Relaxed surfaces of PdSbO4 (I41md)

Miller indices refer to the conventional cell with roughly a = 6.6 Å, c = 6.3 Å. A slab's termination, or an adsorbate's site, needn't be the most stable one. Unless it was free, the lattice is the bulk crystal's, which may come from another functional.

A (100) slab (32 O, 8 Pd and 8 Sb atoms, net moment 3.6 μB), relaxed in r2SCAN:
48
Lattice="6.3455 0 0 0 6.6134 0 0 0 26.7592" pbc="T T F"
O 3.111 3.307 7.076
O 6.279 3.307 7.117
Pd 6.309 0 8.222
O 1.583 1.251 8.219
Sb 4.701 3.307 8.238
O 1.583 5.363 8.219
O 4.642 1.233 8.271
Pd 1.564 3.307 8.325
O 4.642 5.38 8.271
Sb 3.092 0 8.557
O 3.195 3.307 9.582
O 6.248 3.307 9.639
O 3.03 0 10.49
O 6.343 0 10.555
Pd 3.181 3.307 11.642
O 1.489 2.031 11.705
O 4.779 2.033 11.688
Sb 6.294 3.307 11.653
O 1.489 4.583 11.705
O 4.779 4.58 11.688
Sb 1.498 0 11.812
Pd 4.781 0 11.793
O 3.058 0 13.048
O 0.014 0 13.117
O 3.187 3.307 13.642
O 6.231 3.307 13.711
Sb 4.671 3.307 14.947
Pd 1.608 3.307 14.966
Pd 0.008 0 15.117
Sb 3.122 0 15.106
O 1.606 1.273 15.072
O 4.662 1.276 15.054
O 1.606 5.34 15.072
O 4.662 5.337 15.054
O 3.17 3.307 16.204
O 6.203 3.307 16.269
O 3.075 0 17.12
O 0.022 0 17.177
Sb 6.265 3.307 18.202
Pd 4.736 0 18.434
Sb 1.529 0 18.521
O 1.47 2.073 18.488
O 4.756 2.056 18.54
Pd 3.136 3.307 18.537
O 1.47 4.54 18.488
O 4.756 4.557 18.54
O 3.106 0 19.642
O 6.284 0 19.683

A (310) slab (40 O, 10 Pd and 10 Sb atoms, net moment 2.9 μB), relaxed in r2SCAN with the first 24 atoms held:
60
Lattice="6.3455 0 0 -3.1727 10.4566 0 0 0 25.3095" pbc="T T F"
Pd -1.586 9.411 10.682
Sb 1.52 9.411 10.682
O -1.574 7.485 11.324
O 1.463 7.488 11.323
O 0.012 2.733 11.562
O 3.05 2.732 11.559
Sb -0.066 6.274 11.727
Pd 3.173 6.274 11.727
O 0.012 9.815 11.893
O 3.05 9.816 11.896
O 1.463 5.06 12.132
O 4.771 5.063 12.131
Sb 1.52 3.137 12.773
Pd 4.76 3.137 12.773
O 1.463 1.214 13.414
O 4.771 1.211 13.415
O -0.123 6.915 13.65
O 3.185 6.916 13.653
Pd 3.173 0 13.819
Sb 6.279 0 13.819
O 0.012 3.541 13.984
O 3.05 3.542 13.987
O -1.709 9.243 14.223
O 1.598 9.245 14.222
O 1.565 9.272 6.844
O -1.675 9.308 6.897
O -0.027 4.837 7.432
O 3.127 4.832 7.405
Pd -0.038 8.198 7.449
Sb 3.117 8.391 7.591
O -1.7 7.106 7.998
O 1.62 7.075 7.981
Sb 4.728 5.179 8.506
Pd 1.584 5.194 8.592
O 1.61 3.211 9.018
O 4.669 3.175 9.062
Pd 0.009 2.022 9.424
O 0.006 9.003 9.478
O 3.042 9.045 9.456
Sb 3.121 2.128 9.717
O 1.62 0.855 9.786
O 3.213 5.486 9.831
O -0.085 5.565 9.838
O 4.672 0.864 9.923
Pd 1.549 7.336 14.852
Sb -1.652 7.363 14.946
O 4.649 5.408 15.641
O 1.59 5.48 15.636
O -0.117 0.681 15.687
O 3.204 0.713 15.698
Sb 3.099 4.188 15.832
O -0.064 7.734 16.014
O 3.098 7.746 16.031
Pd 0.02 4.294 16.121
O 4.649 3.088 16.544
O 1.62 3.18 16.621
Pd 1.549 0.881 16.923
Sb 4.698 1.125 17.011
O -0.088 1.081 18.133
O 3.145 1.011 18.158

A (110) slab (24 O, 6 Pd and 6 Sb atoms, net moment 2.8 μB), relaxed in r2SCAN:
36
Lattice="5.6511 0 0 -2.0884 5.251 0 0 0 27.7805" pbc="T T F"
O 1.449 0.909 7.043
O 3.265 3.586 7.069
Pd 1.655 2.687 7.976
Sb -1.988 5.194 8.045
O -0.004 1.816 8.819
O 1.888 4.565 8.878
O 2.96 1.857 9.532
O -0.854 4.509 9.535
Sb 2.894 0.052 10.37
Pd -1.011 2.574 10.373
O 4.557 0.756 11.207
O 0.742 3.516 11.266
O 1.777 0.882 11.854
O 3.537 3.349 11.854
Pd 0.091 0 12.713
Sb 1.884 2.69 12.714
O 0.259 1.951 13.607
O 2.002 4.47 13.574
O 3.085 1.951 14.173
O -0.824 4.47 14.206
Pd 2.917 0 15.067
Sb -0.941 2.69 15.066
O 4.602 0.882 15.926
O 0.711 3.349 15.926
O 3.567 3.516 16.515
O 1.732 0.756 16.574
Sb 0.068 0.052 17.41
Pd 1.814 2.574 17.408
O 0.135 1.857 18.248
O 1.972 4.509 18.245
O -0.938 4.565 18.902
O 2.821 1.816 18.961
Sb 0.837 5.194 19.736
Pd 4.481 2.687 19.804
O 4.275 0.909 20.738
O 0.439 3.586 20.712
